Relaxed structures from a DFT study of the reaction H(g) + H* → H2(g) (abstraction by a radical) at a surface N adatom on H-covered GaN(0001)-2×2 with N adatoms

They can include metastable forms and reference structures, such as a clean host or a free molecule. Learned potentials proposed many of the starting structures, and made any amorphous part.

A slab (B3F9Ga48H15N51), relaxed in r2SCAN+rVV10 with the first 45 atoms held:
126
Lattice="11.0051 0 0 -5.5026 9.5307 0 0 0 27.5" pbc="T T F"
F 3.091 1.156 6
F 8.459 2.099 6
F -0.544 3.099 6
F -2.412 4.332 6
F 2.956 5.276 6
F 4.958 6.276 6
F 3.091 7.509 6
F -2.546 8.453 6
F -0.544 9.453 6
B 3.668 0 6.457
B -1.834 3.177 6.457
B 3.668 6.354 6.457
H 9.171 0 6.987
H 0.917 1.588 6.987
H 6.42 1.588 6.987
H 3.668 3.177 6.987
H 0.917 4.765 6.987
H 6.42 4.765 6.987
H -1.834 6.354 6.987
H -4.585 7.942 6.987
H 0.917 7.942 6.987
N 3.668 0 7.997
N 9.171 0 7.997
N 0.917 1.588 7.997
N 6.42 1.588 7.997
N -1.834 3.177 7.997
N 3.668 3.177 7.997
N 0.917 4.765 7.997
N 6.42 4.765 7.997
N -1.834 6.354 7.997
N 3.668 6.354 7.997
N -4.585 7.942 7.997
N 0.917 7.942 7.997
Ga 1.834 0 8.635
Ga 7.337 0 8.635
Ga -0.917 1.588 8.635
Ga 4.586 1.588 8.635
Ga 1.834 3.177 8.635
Ga 7.337 3.177 8.635
Ga -0.917 4.765 8.635
Ga 4.585 4.765 8.635
Ga -3.668 6.354 8.635
Ga 1.834 6.354 8.635
Ga -0.917 7.942 8.635
Ga 4.585 7.942 8.635
N 7.341 0.008 10.572
N 4.588 1.594 10.572
N 10.082 1.583 10.58
N 1.839 3.185 10.572
N 7.335 3.168 10.58
N -0.914 4.771 10.572
N 4.579 4.759 10.58
N 1.832 6.345 10.58
N -3.664 6.362 10.572
N -0.924 7.936 10.58
N 4.589 7.948 10.572
N -3.67 9.522 10.58
Ga 3.674 0.011 11.224
Ga 0.916 1.587 11.197
Ga 6.406 1.589 11.241
Ga -1.828 3.188 11.224
Ga 3.676 3.166 11.241
Ga 0.903 4.766 11.241
Ga 6.419 4.764 11.197
Ga -1.827 6.343 11.241
Ga 3.674 6.364 11.224
Ga 0.916 7.941 11.197
Ga 6.406 7.943 11.241
Ga 3.676 9.52 11.241
N 0.918 1.59 13.109
N 6.421 4.767 13.109
N 0.918 7.944 13.109
N 3.681 0.023 13.183
N 6.395 1.588 13.192
N -1.821 3.2 13.183
N 3.68 3.155 13.192
N 0.892 4.765 13.192
N -1.822 6.332 13.192
N 3.682 6.377 13.183
N 6.395 7.942 13.192
N 3.68 9.509 13.192
Ga 1.826 0.018 13.776
Ga -0.898 1.591 13.776
Ga 1.824 3.161 13.782
Ga 7.329 3.195 13.776
Ga 4.604 4.768 13.776
Ga 7.327 6.337 13.782
Ga 1.826 6.371 13.776
Ga -0.898 7.945 13.776
Ga 1.825 9.514 13.782
Ga 4.585 1.588 13.931
Ga -0.918 4.764 13.933
Ga 4.585 7.941 13.932
N 1.813 0.039 15.678
N -0.873 1.59 15.677
N 1.813 3.14 15.682
N 7.316 3.216 15.678
N 4.629 4.767 15.678
N 7.315 6.316 15.682
N 1.813 6.393 15.678
N -0.873 7.944 15.678
N 1.812 9.494 15.682
N 4.586 1.59 16.12
N -0.917 4.767 16.118
N 4.586 7.943 16.118
Ga 9.089 0.146 16.448
Ga 0.917 1.588 16.417
Ga 6.586 1.59 16.449
Ga 9.088 3.034 16.448
Ga 3.586 3.322 16.449
Ga 1.084 4.767 16.449
Ga 6.419 4.765 16.417
Ga 3.586 6.211 16.449
Ga -1.916 6.5 16.448
Ga -4.419 7.944 16.448
Ga 0.917 7.942 16.417
Ga -1.917 9.388 16.449
N 8.256 1.591 17.663
N 2.752 4.768 17.663
N -2.75 7.945 17.663
H 0.915 1.585 17.992
H 6.417 4.762 17.993
H 0.915 7.939 17.993
H 8.256 1.592 18.679
H 2.753 4.769 18.679
H -2.75 7.946 18.679

A slab (B3F9Ga48H16N51, net moment 1 μB), relaxed in r2SCAN+rVV10 with the first 45 atoms held:
127
Lattice="11.0051 0 0 -5.5026 9.5307 0 0 0 27.5" pbc="T T F"
F 3.091 1.156 6
F 8.459 2.099 6
F -0.544 3.099 6
F -2.412 4.332 6
F 2.956 5.276 6
F 4.958 6.276 6
F 3.091 7.509 6
F -2.546 8.453 6
F -0.544 9.453 6
B 3.668 0 6.457
B -1.834 3.177 6.457
B 3.668 6.354 6.457
H 9.171 0 6.987
H 0.917 1.588 6.987
H 6.42 1.588 6.987
H 3.668 3.177 6.987
H 0.917 4.765 6.987
H 6.42 4.765 6.987
H -1.834 6.354 6.987
H -4.585 7.942 6.987
H 0.917 7.942 6.987
N 3.668 0 7.997
N 9.171 0 7.997
N 0.917 1.588 7.997
N 6.42 1.588 7.997
N -1.834 3.177 7.997
N 3.668 3.177 7.997
N 0.917 4.765 7.997
N 6.42 4.765 7.997
N -1.834 6.354 7.997
N 3.668 6.354 7.997
N -4.585 7.942 7.997
N 0.917 7.942 7.997
Ga 1.834 0 8.635
Ga 7.337 0 8.635
Ga -0.917 1.588 8.635
Ga 4.586 1.588 8.635
Ga 1.834 3.177 8.635
Ga 7.337 3.177 8.635
Ga -0.917 4.765 8.635
Ga 4.585 4.765 8.635
Ga -3.668 6.354 8.635
Ga 1.834 6.354 8.635
Ga -0.917 7.942 8.635
Ga 4.585 7.942 8.635
N 7.341 0.008 10.571
N 4.588 1.594 10.572
N 10.082 1.582 10.58
N 1.839 3.185 10.572
N 7.335 3.168 10.58
N -0.914 4.771 10.572
N 4.579 4.759 10.58
N 1.832 6.345 10.58
N -3.664 6.362 10.571
N -0.924 7.936 10.58
N 4.588 7.948 10.572
N -3.67 9.522 10.58
Ga 3.675 0.011 11.225
Ga 0.916 1.587 11.197
Ga 6.406 1.589 11.241
Ga -1.828 3.188 11.224
Ga 3.676 3.166 11.241
Ga 0.903 4.766 11.241
Ga 6.419 4.764 11.197
Ga -1.827 6.343 11.241
Ga 3.675 6.364 11.225
Ga 0.916 7.941 11.197
Ga 6.406 7.943 11.241
Ga 3.676 9.519 11.241
N 0.918 1.59 13.108
N 6.421 4.767 13.108
N 0.918 7.944 13.108
N 3.682 0.023 13.183
N 6.395 1.588 13.192
N -1.821 3.2 13.183
N 3.68 3.155 13.192
N 0.892 4.765 13.192
N -1.822 6.332 13.192
N 3.682 6.377 13.183
N 6.395 7.942 13.192
N 3.68 9.509 13.192
Ga 1.827 0.018 13.776
Ga -0.898 1.591 13.776
Ga 1.825 3.16 13.782
Ga 7.329 3.194 13.776
Ga 4.605 4.768 13.776
Ga 7.327 6.337 13.782
Ga 1.827 6.371 13.776
Ga -0.898 7.944 13.776
Ga 1.825 9.514 13.781
Ga 4.585 1.587 13.933
Ga -0.918 4.764 13.932
Ga 4.585 7.942 13.933
N 1.814 0.039 15.677
N -0.873 1.59 15.677
N 1.812 3.139 15.682
N 7.316 3.216 15.677
N 4.63 4.767 15.678
N 7.315 6.316 15.681
N 1.813 6.393 15.678
N -0.873 7.944 15.677
N 1.813 9.493 15.681
N 4.587 1.589 16.116
N -0.917 4.767 16.117
N 4.586 7.944 16.117
Ga 9.089 0.146 16.449
Ga 0.917 1.588 16.418
Ga 6.587 1.59 16.448
Ga 9.088 3.034 16.449
Ga 3.587 3.321 16.448
Ga 1.082 4.767 16.448
Ga 6.42 4.765 16.418
Ga 3.587 6.213 16.448
Ga -1.917 6.5 16.449
Ga -4.418 7.944 16.449
Ga 0.917 7.942 16.418
Ga -1.917 9.388 16.448
N 8.255 1.591 17.662
N 2.753 4.768 17.659
N -2.75 7.945 17.662
H 0.914 1.583 17.993
H 6.419 4.762 17.993
H 0.914 7.94 17.993
H 8.255 1.591 18.678
H 2.752 4.766 18.686
H -2.75 7.945 18.678
H 2.751 4.711 20.342

A slab (B3F9Ga48H14N51, net moment 1 μB), relaxed in r2SCAN+rVV10 with the first 45 atoms held:
125
Lattice="11.0051 0 0 -5.5026 9.5307 0 0 0 27.5" pbc="T T F"
F 3.091 1.156 6
F 8.459 2.099 6
F -0.544 3.099 6
F -2.412 4.332 6
F 2.956 5.276 6
F 4.958 6.276 6
F 3.091 7.509 6
F -2.546 8.453 6
F -0.544 9.453 6
B 3.668 0 6.457
B -1.834 3.177 6.457
B 3.668 6.354 6.457
H 9.171 0 6.987
H 0.917 1.588 6.987
H 6.42 1.588 6.987
H 3.668 3.177 6.987
H 0.917 4.765 6.987
H 6.42 4.765 6.987
H -1.834 6.354 6.987
H -4.585 7.942 6.987
H 0.917 7.942 6.987
N 3.668 0 7.997
N 9.171 0 7.997
N 0.917 1.588 7.997
N 6.42 1.588 7.997
N -1.834 3.177 7.997
N 3.668 3.177 7.997
N 0.917 4.765 7.997
N 6.42 4.765 7.997
N -1.834 6.354 7.997
N 3.668 6.354 7.997
N -4.585 7.942 7.997
N 0.917 7.942 7.997
Ga 1.834 0 8.635
Ga 7.337 0 8.635
Ga -0.917 1.588 8.635
Ga 4.586 1.588 8.635
Ga 1.834 3.177 8.635
Ga 7.337 3.177 8.635
Ga -0.917 4.765 8.635
Ga 4.585 4.765 8.635
Ga -3.668 6.354 8.635
Ga 1.834 6.354 8.635
Ga -0.917 7.942 8.635
Ga 4.585 7.942 8.635
N 7.341 0.007 10.572
N 4.588 1.594 10.572
N 10.082 1.583 10.58
N 1.839 3.185 10.572
N 7.334 3.168 10.58
N -0.914 4.771 10.572
N 4.579 4.759 10.58
N 1.832 6.345 10.58
N -3.664 6.361 10.572
N -0.923 7.936 10.58
N 4.588 7.948 10.572
N -3.67 9.522 10.58
Ga 3.675 0.01 11.224
Ga 0.917 1.588 11.198
Ga 6.406 1.589 11.24
Ga -1.828 3.188 11.224
Ga 3.676 3.166 11.241
Ga 0.903 4.766 11.241
Ga 6.418 4.764 11.198
Ga -1.827 6.343 11.24
Ga 3.674 6.364 11.225
Ga 0.917 7.94 11.198
Ga 6.406 7.943 11.241
Ga 3.676 9.52 11.24
N 0.919 1.592 13.11
N 6.418 4.767 13.11
N 0.919 7.942 13.11
N 3.682 0.022 13.182
N 6.396 1.587 13.191
N -1.822 3.2 13.182
N 3.68 3.155 13.193
N 0.892 4.765 13.194
N -1.823 6.332 13.191
N 3.682 6.377 13.184
N 6.396 7.943 13.191
N 3.681 9.51 13.191
Ga 1.827 0.018 13.776
Ga -0.898 1.592 13.776
Ga 1.826 3.163 13.784
Ga 7.328 3.194 13.776
Ga 4.602 4.768 13.778
Ga 7.326 6.338 13.781
Ga 1.828 6.369 13.778
Ga -0.898 7.943 13.776
Ga 1.826 9.513 13.781
Ga 4.586 1.585 13.93
Ga -0.921 4.764 13.931
Ga 4.586 7.944 13.931
N 1.815 0.04 15.676
N -0.873 1.592 15.676
N 1.812 3.137 15.687
N 7.314 3.215 15.677
N 4.632 4.767 15.683
N 7.313 6.317 15.681
N 1.812 6.395 15.683
N -0.873 7.942 15.676
N 1.814 9.492 15.681
N 4.59 1.582 16.111
N -0.924 4.766 16.11
N 4.59 7.95 16.11
Ga 9.089 0.148 16.448
Ga 0.915 1.584 16.424
Ga 6.589 1.588 16.448
Ga 9.086 3.033 16.449
Ga 6.424 4.765 16.425
Ga -1.919 6.5 16.448
Ga -4.416 7.946 16.448
Ga 0.915 7.945 16.424
Ga -1.916 9.385 16.449
Ga 3.598 3.301 16.451
Ga 1.062 4.767 16.45
Ga 3.598 6.231 16.45
N 2.754 4.767 17.606
N 8.256 1.591 17.661
N -2.75 7.945 17.661
H 0.907 1.571 17.996
H 6.434 4.762 17.997
H 0.907 7.952 17.996
H 8.256 1.591 18.677
H -2.749 7.945 18.677
